Relaxed point defects in Ag2Pd2O7 (Pmmm)

Each is one defect in a periodic cell, named by the atoms that it adds and removes. Nearby atoms may have rearranged, and its site needn't be the most stable one. Unless it was free, the lattice is the bulk crystal's, which may come from another functional.

One O vacancy (Ag16O55Pd16, net moment 1.2 μB), relaxed in r2SCAN:
87
Lattice="9.6621 0 6.1302 -19.3243 0 0 -9.6621 -10.3081 -12.2603" pbc="T T T"
Ag -9.577 -10.28 -10.719
O -15.531 -8.783 -9.536
O -25.19 -8.712 -9.537
O -22.666 -8.26 -9.509
O -12.999 -8.3 -9.518
O -17.707 -9.083 -8.012
O -8.072 -9.139 -7.985
O -20.589 -8.817 -7.96
O -10.935 -8.818 -7.961
Ag -23.934 -8.35 -7.987
Ag -14.279 -8.317 -8.002
O -7.003 -6.775 -8.005
Pd -17.305 -7.787 -6.581
O -5.864 -8.804 -6.465
O -15.537 -8.676 -6.465
O -13.011 -8.234 -6.46
Pd -7.614 -7.866 -6.498
O -18.986 -6.77 -6.485
O -9.318 -6.816 -6.469
O -3.334 -8.299 -6.449
Pd -20.831 -7.554 -6.441
Pd -11.157 -7.563 -6.44
O -8.061 -9.099 -4.965
O -17.737 -8.912 -4.963
O -6.992 -6.778 -4.984
O -10.948 -8.826 -4.899
O -1.276 -8.81 -4.9
Ag -4.612 -8.36 -4.928
Ag -14.268 -8.33 -4.925
O -11.46 -6.292 -4.915
O -1.86 -6.297 -4.918
Ag -19.504 -5.086 -4.586
Ag -9.751 -5.128 -4.592
O -17.701 -4.09 -4.29
O -8.007 -4.068 -4.272
Pd -7.606 -7.84 -3.474
Pd -17.284 -7.777 -3.415
Pd -11.155 -7.564 -3.376
Pd -1.504 -7.555 -3.38
O -9.317 -6.811 -3.417
O 0.329 -6.763 -3.447
Pd -17.826 -2.8 -2.755
Pd -8.168 -2.778 -2.754
O -19.743 -3.405 -2.707
O -10.084 -3.386 -2.724
O -15.84 -2.691 -2.746
O -6.182 -2.679 -2.733
Pd -2.106 -2.354 -2.679
Pd -11.769 -2.34 -2.688
O -7.021 -6.728 -1.958
O -11.476 -6.29 -1.86
O -1.805 -6.29 -1.847
Ag -9.784 -5.102 -1.533
Ag -0.097 -5.132 -1.52
O -8.027 -4.065 -1.21
O 1.651 -4.085 -1.209
O -12.394 -3.415 -1.163
O -2.722 -3.427 -1.15
Ag -14.731 -2.012 -1.202
Ag -5.067 -2.011 -1.194
O -17.896 -1.508 -1.235
O -8.244 -1.49 -1.222
O -1.581 -1.157 -1.164
O -11.266 -1.145 -1.167
O -10.095 -3.368 0.335
Pd -8.177 -2.782 0.312
Pd 1.501 -2.79 0.314
O -15.839 -2.683 0.323
O -6.184 -2.685 0.328
O -13.551 -1.389 0.345
O -3.87 -1.394 0.343
O -0.413 -3.403 0.352
Pd -11.781 -2.337 0.38
Pd -2.094 -2.348 0.385
Ag -9.622 -0.014 1.542
O -8.243 -1.499 1.844
O 1.446 -1.482 1.829
O -12.377 -3.429 1.907
O -2.721 -3.417 1.906
Ag -5.067 -2.009 1.864
Ag 4.591 -2.012 1.87
O -11.254 -1.148 1.906
O -1.556 -1.142 1.894
O -3.879 -1.39 3.402
O 5.786 -1.399 3.409
Ag -9.608 -0.02 4.614
Ag 0.033 -0.021 4.626
